Relaxed point defects in ZnCd4S5 (I-4m2)

Each is one defect in a periodic cell, named by the atoms that it adds and removes. Nearby atoms may have rearranged, and its site needn't be the most stable one. Unless it was free, the lattice is the bulk crystal's, which may come from another functional.

Zn in place of one S atom (Cd36S44Zn10, charge +2), loosely relaxed in r2SCAN+rVV10:
90
Lattice="12.1446 0 0 0 12.1446 0 6.0723 6.0723 14.5196" pbc="T T T"
Zn 4.032 0.004 -0.001
Zn 8.093 4.069 0
Zn 4.022 8.109 0.009
Zn 8.137 8.092 0.029
Zn 12.138 8.095 0.01
S 4.025 2.034 1.193
S 8.064 2.015 1.173
S 12.175 2.021 1.2
S 4.008 6.081 1.224
S 12.138 6.062 1.243
S 4.01 10.131 1.224
S 12.14 10.126 1.242
S 8.129 6.063 1.261
S 8.13 10.119 1.26
Cd 10.106 2.025 2.588
Cd 2.04 2.024 2.727
Cd 6.054 2.024 2.681
Cd 6.049 6.114 2.689
Cd 6.051 10.082 2.688
Cd 2.007 6.07 2.769
Cd 10.148 6.076 2.782
Cd 2.009 10.121 2.767
Cd 10.149 10.119 2.778
S 5.983 4.058 4.173
S 6.091 8.099 4.245
S 5.983 12.137 4.173
S 10.108 3.941 4.339
S 1.954 4.017 4.284
S 2.037 8.096 4.269
S 10.138 8.099 4.294
S 1.96 12.175 4.282
S 10.105 12.253 4.34
Cd 4.008 4.106 5.73
Cd 7.92 4.227 5.687
Cd 4.075 8.093 5.747
Cd 7.918 11.96 5.689
Cd 4.01 12.083 5.732
Cd 8.087 8.094 5.764
Cd 12.179 8.094 5.784
Cd 12.25 12.34 5.947
Zn 10.316 14.164 5.943
Cd 12.245 3.848 5.954
S 8.189 14.167 7.093
S 12.16 5.998 7.247
S 12.165 10.192 7.245
S 4.079 14.167 7.194
S 4.062 6.078 7.268
S 8.108 6.091 7.303
S 4.065 10.11 7.268
S 8.108 10.097 7.304
Cd 6.133 14.169 8.722
Cd 10.254 14.169 8.726
Cd 6.066 6.1 8.798
Cd 10.153 6.085 8.784
Cd 14.187 6.107 8.763
Cd 6.067 10.092 8.8
Cd 10.158 10.104 8.78
Cd 14.19 10.079 8.762
Cd 14.546 14.166 9
S 6.102 12.168 10.233
S 10.179 12.179 10.222
S 6.097 16.169 10.233
S 10.171 16.156 10.226
S 6.066 8.096 10.314
S 10.134 8.097 10.284
S 14.149 8.094 10.292
S 14.163 12.108 10.282
S 14.16 16.224 10.283
Cd 8.106 8.1 11.8
Cd 12.14 8.1 11.825
Cd 16.177 8.1 11.8
Cd 16.243 12.129 11.795
Cd 8.128 12.166 11.76
Cd 12.147 12.171 11.828
Cd 8.119 16.176 11.762
Cd 12.143 16.168 11.825
Cd 16.24 16.21 11.796
S 8.099 6.051 13.275
S 12.138 6.057 13.309
S 16.199 6.069 13.307
S 8.095 10.149 13.275
S 12.138 10.14 13.311
S 16.195 10.126 13.309
S 8.087 14.17 13.295
S 16.201 14.169 13.288
S 12.159 14.171 13.354
Zn 6.081 10.132 14.51
Zn 10.102 10.143 14.516
Zn 6.086 18.202 14.507
Zn 14.167 18.178 14.51

Zn in place of one S atom (Cd36S44Zn10, charge +4), relaxed in r2SCAN+rVV10:
90
Lattice="12.1446 0 0 0 12.1446 0 6.0723 6.0723 14.5196" pbc="T T T"
Zn 4.075 4.05 0.003
Zn 0.033 8.101 0.011
Zn 4.074 12.14 0.002
S 4.081 2.022 1.196
S 8.048 2.023 1.169
S 12.24 2.027 1.153
S 4.07 6.076 1.193
S 8.085 6.069 1.224
S 12.181 6.067 1.25
S 4.071 10.113 1.193
S 8.084 10.127 1.224
S 12.181 10.131 1.25
Cd 10.158 2.03 2.39
Cd 10.116 6.253 2.607
Cd 10.115 9.956 2.608
Cd 2.075 2.019 2.668
Cd 6.07 2.02 2.704
Cd 2.096 6.11 2.71
Cd 6.055 6.098 2.713
Cd 2.096 10.07 2.708
Cd 6.054 10.088 2.715
S 2.075 4.025 4.2
S 6.016 4.042 4.203
S 6.088 8.093 4.242
S 6.017 12.145 4.203
S 2.073 12.157 4.199
S 10.043 3.967 4.275
S 2.02 8.091 4.279
S 10.176 8.104 4.313
S 10.048 12.239 4.28
Cd 12.201 4.573 5.415
Cd 12.201 11.611 5.417
Zn 9.677 14.177 5.376
Cd 4.073 8.091 5.745
Cd 8.082 8.101 5.733
Cd 4.041 4.111 5.771
Cd 7.84 4.351 5.794
Cd 7.843 11.857 5.796
Cd 4.04 12.071 5.769
Cd 12.209 8.09 5.854
S 8.243 14.176 7.134
S 4.072 14.163 7.201
S 12.16 6.038 7.347
S 4.084 6.088 7.273
S 4.083 10.095 7.273
S 12.161 10.144 7.345
S 8.094 6.175 7.363
S 8.095 10.028 7.362
Cd 10.118 6.122 8.833
Cd 14.253 6.106 8.804
Cd 10.117 10.079 8.832
Cd 14.254 10.083 8.805
Cd 6.007 14.169 8.802
Cd 6.04 6.115 8.855
Cd 6.04 10.078 8.855
Cd 14.666 14.166 9.123
Cd 9.708 14.173 9.191
S 10.141 8.1 10.337
S 14.172 8.094 10.31
S 10.168 12.087 10.333
S 14.199 12.096 10.319
S 6.134 12.164 10.267
S 6.134 16.173 10.267
S 14.197 16.238 10.318
S 10.167 16.257 10.334
S 6.067 8.096 10.363
Cd 8.109 8.095 11.826
Cd 12.166 8.095 11.827
Cd 16.177 8.095 11.838
Cd 16.264 12.127 11.834
Cd 16.262 16.206 11.833
Cd 8.113 12.116 11.858
Cd 12.197 12.157 11.861
Cd 8.113 16.221 11.859
Cd 12.196 16.179 11.86
S 8.122 6.082 13.332
S 12.158 6.07 13.311
S 16.213 6.069 13.335
S 8.123 10.11 13.332
S 12.158 10.122 13.311
S 16.21 10.122 13.338
S 8.108 14.169 13.31
S 12.165 14.169 13.334
S 16.222 14.168 13.325
Zn 14.168 10.142 14.494
Zn 6.099 10.153 14.495
Zn 10.126 14.168 14.517
Zn 14.184 14.171 14.516
Zn 6.1 18.192 14.496
Zn 14.172 18.197 14.488

Zn in place of one S atom (Cd36S44Zn10, charge -2), relaxed in r2SCAN+rVV10:
90
Lattice="12.1446 0 0 0 12.1446 0 6.0723 6.0723 14.5196" pbc="T T T"
Zn 8.084 0.013 0.001
Zn 12.124 0.052 0.04
Zn 0.017 4.011 0.044
Zn 4.064 4.032 0
Zn 8.083 4.037 0.003
S 8.021 6.1 1.145
S 4.122 10.101 1.145
S 4.084 2.035 1.219
S 8.068 2.012 1.219
S 4.069 6.066 1.197
S 12.165 6.077 1.194
S 8.078 10.124 1.197
S 12.124 10.128 1.194
S 12.146 2.028 1.29
Cd 10.086 6.205 2.594
Cd 2.059 10.004 2.597
Cd 2.056 6.025 2.732
Cd 10.091 10.172 2.733
Cd 6.077 2.021 2.787
Cd 10.081 1.973 2.763
Cd 2.07 2.086 2.76
Cd 6.072 6.012 2.769
Cd 6.074 10.173 2.766
S 9.743 4.151 3.984
S 2.384 12.057 3.994
S 2.027 8.079 4.208
S 6.077 8.093 4.214
S 10.125 8.121 4.212
S 5.93 4.027 4.318
S 1.853 4.069 4.266
S 10.295 12.13 4.269
S 6.212 12.158 4.316
Cd 11.648 3.813 5.577
Cd 12.625 12.391 5.588
Cd 4.047 8.083 5.735
Cd 8.105 8.098 5.738
Cd 3.852 3.974 5.806
Cd 8.007 3.971 5.825
Cd 12.151 8.098 5.774
Cd 4.134 12.211 5.823
Cd 8.29 12.211 5.802
S 12.139 5.986 7.133
S 12.163 10.209 7.133
Zn 12.145 14.19 7.214
S 4.042 6.06 7.259
S 8.089 6.078 7.257
S 4.063 10.104 7.255
S 8.108 10.125 7.256
S 3.942 14.151 7.396
S 8.215 14.175 7.398
Cd 14.109 5.871 8.72
Cd 10.188 6.15 8.697
Cd 14.112 10.013 8.697
Cd 10.188 10.295 8.715
Cd 6.078 14.17 8.721
Cd 6.069 6.068 8.778
Cd 6.084 10.124 8.779
Cd 13.854 13.674 8.924
Cd 10.433 14.609 8.952
S 14.156 7.946 10.21
S 10.133 8.224 10.208
S 6.072 8.096 10.301
S 6.097 12.15 10.297
S 10.108 12.294 10.256
S 14.188 16.012 10.25
S 6.06 16.187 10.3
S 14.265 11.778 10.514
S 10.042 16.531 10.511
Cd 12.145 8.094 11.731
Cd 8.146 8.1 11.755
Cd 16.141 8.099 11.758
Cd 8.141 12.116 11.785
Cd 12.098 12.09 11.761
Cd 12.21 16.241 11.764
Cd 16.152 16.221 11.775
Cd 16.32 12.116 11.907
Cd 7.987 16.223 11.907
S 12.138 14.166 13.222
S 12.158 6.106 13.303
S 16.188 6.088 13.316
S 8.101 10.103 13.323
S 12.135 10.08 13.303
S 8.098 14.15 13.322
S 16.188 14.188 13.32
S 8.072 6.14 13.366
S 16.216 10.056 13.37
Zn 10.129 6.09 14.516
Zn 10.161 14.15 14.478
Zn 14.115 14.189 14.468
Zn 18.211 14.178 14.517

Zn in place of one S atom (Cd36S44Zn10, charge +3, atomic moments summing to 0.5 μB), relaxed in r2SCAN+rVV10:
90
Lattice="12.1446 0 0 0 12.1446 0 6.0723 6.0723 14.5196" pbc="T T T"
Zn 0.017 8.098 0.012
Zn 4.036 8.099 0.011
Zn 8.132 8.1 0.014
Zn 4.051 12.139 -0.001
S 4.051 2.026 1.189
S 8.042 2.022 1.155
S 12.19 2.023 1.184
S 4.044 6.074 1.208
S 8.106 6.066 1.234
S 12.165 6.064 1.241
S 4.041 10.12 1.21
S 8.106 10.129 1.237
S 12.162 10.128 1.242
Cd 10.106 2.02 2.486
Cd 2.052 2.024 2.684
Cd 6.058 2.02 2.691
Cd 2.055 6.093 2.734
Cd 6.058 6.098 2.703
Cd 10.133 6.155 2.685
Cd 10.132 10.032 2.688
Cd 2.052 10.1 2.735
Cd 6.056 10.09 2.703
S 2.03 4.022 4.229
S 5.997 4.045 4.19
S 6.086 8.094 4.236
S 5.996 12.143 4.191
S 2.028 12.172 4.229
S 10.038 3.943 4.267
S 2.032 8.096 4.267
S 10.152 8.093 4.295
S 10.035 12.244 4.264
Cd 12.176 4.242 5.625
Cd 12.174 11.968 5.631
Cd 7.9 4.242 5.73
Cd 4.074 8.095 5.745
Cd 8.081 8.094 5.744
Cd 7.9 11.945 5.73
Zn 10.266 14.166 5.735
Cd 4.028 4.11 5.756
Cd 12.191 8.1 5.801
Cd 4.026 12.079 5.756
S 8.267 14.166 7.098
S 4.106 14.167 7.203
S 12.153 6.038 7.3
S 4.069 6.086 7.273
S 8.095 6.113 7.311
S 4.07 10.104 7.273
S 8.096 10.074 7.311
S 12.156 10.161 7.299
Cd 6.058 6.102 8.819
Cd 10.118 6.109 8.797
Cd 14.217 6.107 8.785
Cd 6.06 10.093 8.819
Cd 10.12 10.084 8.796
Cd 14.219 10.09 8.785
Cd 6.097 14.17 8.757
Cd 9.803 14.168 9.092
Cd 14.666 14.171 9.094
S 6.073 8.097 10.325
S 10.135 8.096 10.308
S 14.165 8.098 10.299
S 10.163 12.095 10.316
S 14.185 12.105 10.311
S 6.122 12.169 10.254
S 6.12 16.17 10.254
S 10.162 16.241 10.316
S 14.184 16.237 10.311
Cd 8.106 8.095 11.808
Cd 12.155 8.095 11.818
Cd 16.187 8.097 11.81
Cd 8.105 12.126 11.836
Cd 16.255 12.128 11.821
Cd 8.103 16.21 11.835
Cd 16.253 16.211 11.821
Cd 12.179 12.167 11.86
Cd 12.178 16.168 11.858
S 8.103 6.078 13.315
S 12.144 6.066 13.308
S 16.205 6.076 13.319
S 8.098 10.114 13.315
S 12.143 10.125 13.309
S 16.201 10.119 13.32
S 8.099 14.169 13.306
S 16.218 14.17 13.307
S 12.164 14.169 13.357
Zn 6.081 10.135 14.509
Zn 10.12 10.13 14.516
Zn 14.163 10.143 14.496
Zn 6.086 18.202 14.506
Zn 14.167 18.193 14.491

Zn in place of one S atom (Cd36S44Zn10, charge -1, atomic moments summing to 0.5 μB), relaxed in r2SCAN+rVV10:
90
Lattice="12.1446 0 0 0 12.1446 0 6.0723 6.0723 14.5196" pbc="T T T"
Zn 8.087 0.01 -0.001
Zn 12.138 0.034 0.018
Zn 4.052 4.044 0
Zn 8.087 4.044 0.001
Zn 12.154 4.016 0.028
S 4.094 2.029 1.208
S 8.054 2.022 1.208
S 4.08 6.076 1.199
S 8.043 6.086 1.18
S 12.15 6.074 1.199
S 4.101 10.11 1.179
S 8.07 10.118 1.196
S 12.143 10.127 1.202
S 12.146 2.021 1.273
Cd 2.082 2.04 2.714
Cd 10.067 2.007 2.715
Cd 2.046 6.108 2.699
Cd 10.091 6.156 2.654
Cd 2.059 10.048 2.66
Cd 10.103 10.09 2.7
Cd 6.075 2.019 2.788
Cd 6.071 6.013 2.779
Cd 6.078 10.167 2.774
S 9.904 4.111 4.079
S 2.229 12.089 4.091
S 2.051 4.084 4.18
S 2.011 8.094 4.245
S 6.072 8.093 4.221
S 10.135 8.104 4.246
S 10.091 12.111 4.185
S 6.033 4.017 4.336
S 6.11 12.165 4.332
Cd 11.993 3.774 5.421
Cd 12.284 12.418 5.436
Cd 4.05 8.083 5.739
Cd 8.095 8.103 5.738
Cd 3.971 3.963 5.834
Cd 8.091 3.979 5.844
Cd 12.145 8.095 5.815
Cd 4.055 12.208 5.844
Cd 8.167 12.223 5.836
S 12.138 5.903 7.092
S 12.153 10.286 7.096
Zn 12.16 14.183 7.227
S 4.043 6.061 7.257
S 8.083 6.082 7.257
S 4.063 10.104 7.258
S 8.104 10.124 7.257
S 3.865 14.158 7.435
S 8.29 14.173 7.433
Cd 14.093 5.994 8.683
Cd 10.183 6.073 8.676
Cd 14.109 10.102 8.678
Cd 10.196 10.18 8.685
Cd 6.077 14.17 8.693
Cd 6.062 6.073 8.776
Cd 6.083 10.119 8.777
Cd 13.845 14.011 9.094
Cd 10.455 14.291 9.087
S 14.148 8.049 10.189
S 10.144 8.126 10.188
S 6.073 8.096 10.294
S 10.093 12.106 10.335
S 6.083 12.161 10.267
S 6.075 16.177 10.268
S 14.204 16.212 10.329
S 14.233 11.928 10.431
S 10.072 16.382 10.417
Cd 8.148 8.101 11.743
Cd 12.147 8.094 11.729
Cd 16.146 8.093 11.745
Cd 8.068 12.129 11.815
Cd 12.135 12.081 11.806
Cd 16.229 16.21 11.808
Cd 12.167 16.254 11.801
Cd 16.278 12.114 11.857
Cd 8.033 16.221 11.85
S 12.144 14.169 13.236
S 8.086 6.121 13.33
S 12.146 6.117 13.311
S 16.193 6.097 13.317
S 8.094 10.095 13.318
S 12.14 10.071 13.312
S 16.206 10.07 13.339
S 8.099 14.167 13.317
S 16.188 14.174 13.313
Zn 10.123 6.083 14.517
Zn 10.157 14.163 14.491
Zn 14.131 14.177 14.489
Zn 18.213 14.176 14.516

One interstitial Zn atom (Cd72S90Zn19, charge +2), relaxed in r2SCAN+rVV10:
181
Lattice="-12.1446 -12.1446 0 -2.0241 -10.1205 14.5196 -16.1928 8.0964 0" pbc="T T T"
Zn -20.249 -8.087 0
Zn -4.179 -4.159 0.016
Zn -8.123 -4.056 0.009
Zn -24.261 -4.023 0.008
Zn -12.149 -4.043 0.004
Zn -8.122 0.021 0.015
Zn -12.115 4.042 0.008
S -16.199 -10.087 1.229
S -12.145 -10.083 1.227
S -24.303 -6.065 1.198
S -20.241 -6.065 1.205
S -16.195 -6.061 1.201
S -12.152 -6.069 1.204
S -8.1 -6.068 1.216
S -24.282 -2.007 1.209
S -20.232 -2.023 1.209
S -16.189 -2.019 1.212
S -12.137 -2.017 1.205
S -8.078 -2.019 1.202
S -4.007 -2.017 1.237
S -20.244 1.997 1.236
S -16.191 2 1.225
S -12.139 2.025 1.206
S -8.097 2.035 1.213
S -16.24 6.077 1.226
Cd -18.242 -10.092 2.738
Cd -14.171 -10.085 2.733
Cd -10.097 -10.088 2.729
Cd -22.258 -6.07 2.712
Cd -18.218 -6.069 2.715
Cd -14.177 -6.055 2.719
Cd -10.135 -6.057 2.722
Cd -6.097 -6.095 2.741
Cd -22.253 -2.025 2.722
Cd -18.21 -2.034 2.725
Cd -14.158 -2.021 2.718
Cd -10.123 -2.015 2.718
Cd -18.213 1.993 2.734
Cd -14.143 1.997 2.724
Cd -10.12 2.024 2.728
Cd -26.209 -6.073 2.81
Cd -6.182 -2.018 2.825
Cd -2.02 -2.024 3.011
S -18.196 -12.119 4.245
S -10.157 -12.123 4.227
S -26.346 -8.118 4.228
S -22.277 -8.091 4.223
S -18.223 -8.083 4.241
S -14.169 -8.074 4.234
S -10.127 -8.077 4.233
S -6.071 -8.107 4.243
S -22.279 -4.052 4.225
S -18.215 -4.053 4.232
S -6.046 -4.065 4.243
S -14.154 -4.037 4.227
S -10.1 -4.033 4.226
S -18.211 -0.014 4.242
S -14.149 -0.004 4.236
S -10.099 0.003 4.231
S -14.179 -12.07 4.292
S -2.031 -4.121 4.295
Cd -24.298 -8.109 5.728
Cd -20.255 -8.095 5.737
Cd -16.192 -8.091 5.74
Cd -12.148 -8.075 5.748
Cd -8.105 -8.08 5.742
Cd -20.246 -4.055 5.726
Cd -24.303 -4.043 5.729
Cd -16.182 -4.046 5.728
Cd -12.13 -4.031 5.736
Cd -20.237 -0.004 5.747
Cd -16.176 -0.004 5.735
Cd -12.122 0 5.745
Cd -20.237 -12.132 5.757
Cd -16.213 -12.125 5.807
Cd -12.138 -12.124 5.798
Cd -28.326 -8.116 5.796
Cd -4.065 -4.067 5.808
Cd -8.092 -4.04 5.751
S -24.283 -10.116 7.248
S -8.132 -10.116 7.234
S -24.328 -6.076 7.225
S -16.166 -6.066 7.244
S -12.131 -6.05 7.249
S -16.16 -2.025 7.242
S -16.198 -14.169 7.27
S -12.163 -14.17 7.26
S -20.239 -10.106 7.261
S -16.204 -10.093 7.278
S -12.153 -10.092 7.268
S -20.247 -6.071 7.252
S -8.09 -6.063 7.254
S -4.051 -6.1 7.286
S -20.244 -2.037 7.251
S -12.116 -2.015 7.254
S -8.076 -2.015 7.253
S -16.185 1.999 7.272
Cd -6.1 -10.106 8.71
Cd -22.296 -6.088 8.708
Cd -18.198 -6.087 8.714
Cd -18.194 -2.01 8.712
Cd -18.22 -14.162 8.788
Cd -14.178 -14.174 8.786
Cd -10.134 -14.167 8.768
Cd -26.295 -10.126 8.767
Cd -22.266 -10.118 8.761
Cd -18.227 -10.111 8.782
Cd -14.173 -10.119 8.777
Cd -10.13 -10.107 8.777
Cd -14.148 -6.066 8.763
Cd -6.088 -6.065 8.777
Cd -2.014 -6.074 8.774
Cd -10.116 -6.05 8.763
Cd -14.141 -2.025 8.759
Cd -10.099 -2.009 8.767
S -22.348 -4.051 10.218
S -18.139 -4.049 10.223
S -18.212 -16.193 10.288
S -14.177 -16.203 10.288
S -26.289 -12.148 10.274
S -22.251 -12.129 10.281
S -18.223 -12.132 10.288
S -14.181 -12.145 10.28
S -10.147 -12.141 10.273
S -26.325 -8.096 10.27
S -22.288 -8.074 10.27
S -18.2 -8.067 10.285
S -14.157 -8.088 10.275
S -10.13 -8.077 10.272
S -6.104 -8.118 10.271
S -14.137 -4.043 10.275
S -10.1 -4.031 10.276
S -18.193 -0.024 10.277
Cd -20.245 -4.045 11.494
Cd -20.247 -8.198 11.699
Cd -4.055 -7.967 11.678
Cd -20.236 -16.172 11.793
Cd -16.196 -16.179 11.8
Cd -12.15 -16.176 11.789
Cd -24.273 -12.153 11.789
Cd -28.303 -12.118 11.776
Cd -20.241 -12.137 11.799
Cd -16.197 -12.15 11.791
Cd -12.165 -12.14 11.793
Cd -8.138 -12.143 11.782
Cd -24.315 -8.116 11.778
Cd -16.164 -8.12 11.782
Cd -12.143 -8.091 11.793
Cd -8.128 -8.06 11.784
Cd -16.149 -4.047 11.778
Cd -12.117 -4.043 11.788
S -20.249 -18.203 13.304
S -16.2 -18.226 13.31
S -12.141 -18.207 13.298
S -28.304 -14.164 13.284
S -24.281 -14.169 13.307
S -20.235 -14.154 13.305
S -16.191 -14.164 13.308
S -12.15 -14.16 13.308
S -8.129 -14.169 13.287
S -4.054 -10.155 13.277
S -24.29 -10.12 13.298
S -20.244 -10.097 13.318
S -16.191 -10.121 13.305
S -12.143 -10.116 13.304
S -8.134 -10.113 13.282
S -16.159 -6.072 13.284
S -12.141 -6.065 13.303
S -20.248 -6.025 13.287
Zn -14.055 -22.132 14.505
Zn -18.239 -18.189 14.507
Zn -14.159 -18.189 14.498
Zn -10.118 -18.2 14.512
Zn -22.254 -14.163 14.512
Zn -18.214 -14.153 14.512
Zn -4.054 -12.132 14.506
Zn -22.283 -10.14 14.511
Zn -18.204 -10.141 14.509
Zn -14.164 -10.12 14.512
Zn -6.201 -9.996 14.512
Zn -18.097 -6.188 14.509

One interstitial Cd atom (Cd73S90Zn18, charge +2), relaxed in r2SCAN+rVV10:
181
Lattice="-12.1446 -12.1446 0 -2.0241 -10.1205 14.5196 -16.1928 8.0964 0" pbc="T T T"
Zn -16.202 -8.09 0
Zn -12.153 -4.05 0.019
Zn -16.203 -4.048 0.027
S -16.215 -10.134 1.209
S -12.129 -10.135 1.209
S -24.266 -6.071 1.196
S -20.227 -6.068 1.203
S -16.194 -6.079 1.225
S -12.154 -6.082 1.217
S -8.112 -6.077 1.196
S -24.267 -2.023 1.196
S -20.232 -2.018 1.21
S -16.2 -2.016 1.222
S -12.158 -2.019 1.207
S -8.118 -2.022 1.19
S -4.091 -2.029 1.181
S -20.264 2.03 1.202
S -16.179 2.03 1.209
S -12.133 2.029 1.193
S -8.107 2.036 1.193
S -16.162 6.067 1.187
Cd -14.174 -10.012 2.643
Cd -2.032 -2.03 2.56
Cd -18.223 1.909 2.641
Cd -18.249 -10.086 2.709
Cd -10.088 -10.095 2.7
Cd -26.284 -6.077 2.691
Cd -22.246 -6.071 2.711
Cd -18.222 -6.065 2.731
Cd -14.174 -6.075 2.737
Cd -10.127 -6.074 2.723
Cd -6.101 -6.104 2.705
Cd -22.254 -2.028 2.72
Cd -18.221 -2.023 2.735
Cd -14.173 -2.032 2.728
Cd -10.134 -2.023 2.712
Cd -6.106 -2.023 2.696
Cd -14.141 1.991 2.703
Cd -10.12 2.027 2.717
S -18.281 -12.141 4.195
S -10.059 -12.146 4.194
S -26.256 -8.103 4.194
S -22.243 -8.094 4.222
S -18.212 -8.094 4.24
S -10.121 -8.099 4.236
S -6.072 -8.101 4.238
S -22.239 -4.052 4.226
S -14.178 -4.052 4.237
S -6.138 -4.052 4.195
S -18.21 -4.043 4.238
S -10.147 -4.045 4.222
S -14.177 -0.003 4.236
S -10.143 0.001 4.22
S -14.174 -12.126 4.254
S -14.171 -8.108 4.259
S -2.03 -4.075 4.255
S -18.221 0.008 4.26
Cd -14.174 -14.172 5.749
Cd -20.292 -12.135 5.742
Cd -11.962 -11.962 5.748
Cd -28.157 -8.284 5.749
Cd -24.243 -8.109 5.739
Cd -20.236 -8.098 5.748
Cd -8.097 -8.097 5.747
Cd -20.226 -4.067 5.748
Cd -8.151 -4.06 5.744
Cd -24.24 -4.037 5.742
Cd -12.161 -4.03 5.747
Cd -12.153 -0.001 5.744
Cd -16.382 -11.962 5.753
Cd -16.206 -8.051 5.755
Cd -12.134 -8.048 5.751
Cd -4.24 -4.236 5.754
Cd -16.194 -4.049 5.751
Cd -20.255 -0.053 5.754
Cd -16.183 -0.049 5.75
S -16.219 -14.17 7.247
S -12.129 -14.171 7.246
S -24.298 -6.075 7.235
S -8.089 -2.024 7.237
S -24.287 -10.12 7.251
S -20.241 -10.125 7.253
S -16.2 -10.06 7.304
S -12.145 -10.059 7.3
S -8.094 -10.122 7.256
S -20.244 -6.084 7.259
S -16.196 -6.057 7.275
S -8.099 -6.072 7.256
S -4.052 -6.139 7.304
S -12.148 -6.046 7.266
S -20.236 -2.053 7.27
S -16.188 -2.039 7.274
S -12.138 -2.012 7.258
S -16.19 1.96 7.302
Cd -10.007 -14.173 8.85
Cd -26.277 -10.155 8.787
Cd -22.264 -10.125 8.765
Cd -18.254 -10.092 8.793
Cd -14.173 -10.097 8.803
Cd -10.09 -10.09 8.79
Cd -6.07 -10.131 8.773
Cd -22.266 -6.078 8.76
Cd -18.227 -6.069 8.774
Cd -14.17 -6.056 8.778
Cd -10.124 -6.057 8.772
Cd -6.106 -6.102 8.794
Cd -2.023 -6.101 8.802
Cd -18.212 -2.04 8.778
Cd -14.155 -2.029 8.772
Cd -10.119 -2.018 8.765
Cd -18.337 -14.169 8.859
Cd -14.174 -14.172 8.945
S -18.2 -16.211 10.287
S -14.179 -16.235 10.317
S -26.296 -12.16 10.293
S -22.244 -12.143 10.274
S -18.202 -12.127 10.286
S -14.18 -12.11 10.315
S -10.148 -12.13 10.279
S -26.34 -8.118 10.278
S -22.277 -8.1 10.267
S -18.228 -8.083 10.294
S -14.172 -8.076 10.29
S -10.12 -8.075 10.288
S -6.074 -8.117 10.293
S -22.28 -4.062 10.275
S -18.218 -4.055 10.29
S -14.158 -4.04 10.288
S -10.099 -4.034 10.276
S -18.214 -0.022 10.295
Cd -20.238 -16.188 11.802
Cd -16.208 -16.2 11.84
Cd -12.144 -16.206 11.827
Cd -28.325 -12.157 11.788
Cd -24.264 -12.154 11.789
Cd -20.239 -12.139 11.801
Cd -16.209 -12.145 11.837
Cd -12.146 -12.143 11.828
Cd -8.106 -12.143 11.785
Cd -24.294 -8.109 11.776
Cd -20.261 -8.098 11.786
Cd -16.199 -8.091 11.791
Cd -12.146 -8.085 11.792
Cd -8.1 -8.085 11.798
Cd -4.049 -8.103 11.797
Cd -20.25 -4.055 11.779
Cd -16.186 -4.049 11.785
Cd -12.127 -4.033 11.782
S -20.237 -18.211 13.306
S -16.195 -18.235 13.322
S -12.142 -18.237 13.309
S -28.327 -14.173 13.304
S -24.27 -14.165 13.303
S -20.227 -14.163 13.305
S -16.201 -14.172 13.326
S -12.158 -14.175 13.31
S -8.111 -14.178 13.283
S -24.284 -10.122 13.291
S -20.242 -10.113 13.304
S -16.198 -10.108 13.311
S -12.147 -10.108 13.302
S -8.107 -10.119 13.293
S -4.05 -10.133 13.306
S -20.247 -6.074 13.304
S -16.187 -6.071 13.301
S -12.139 -6.058 13.29
Zn -14.161 -18.214 14.516
Zn -26.297 -14.168 14.502
Zn -22.251 -14.163 14.515
Zn -10.126 -14.174 14.507
Zn -26.301 -10.122 14.504
Zn -22.27 -10.131 14.504
Zn -18.22 -10.129 14.511
Zn -14.168 -10.118 14.514
Zn -10.124 -10.106 14.509
Zn -6.084 -10.112 14.483
Zn -22.28 -6.086 14.479
Zn -18.211 -6.088 14.485
Zn -14.156 -6.069 14.499
Zn -10.127 -6.059 14.503
Zn -18.209 -2.02 14.487
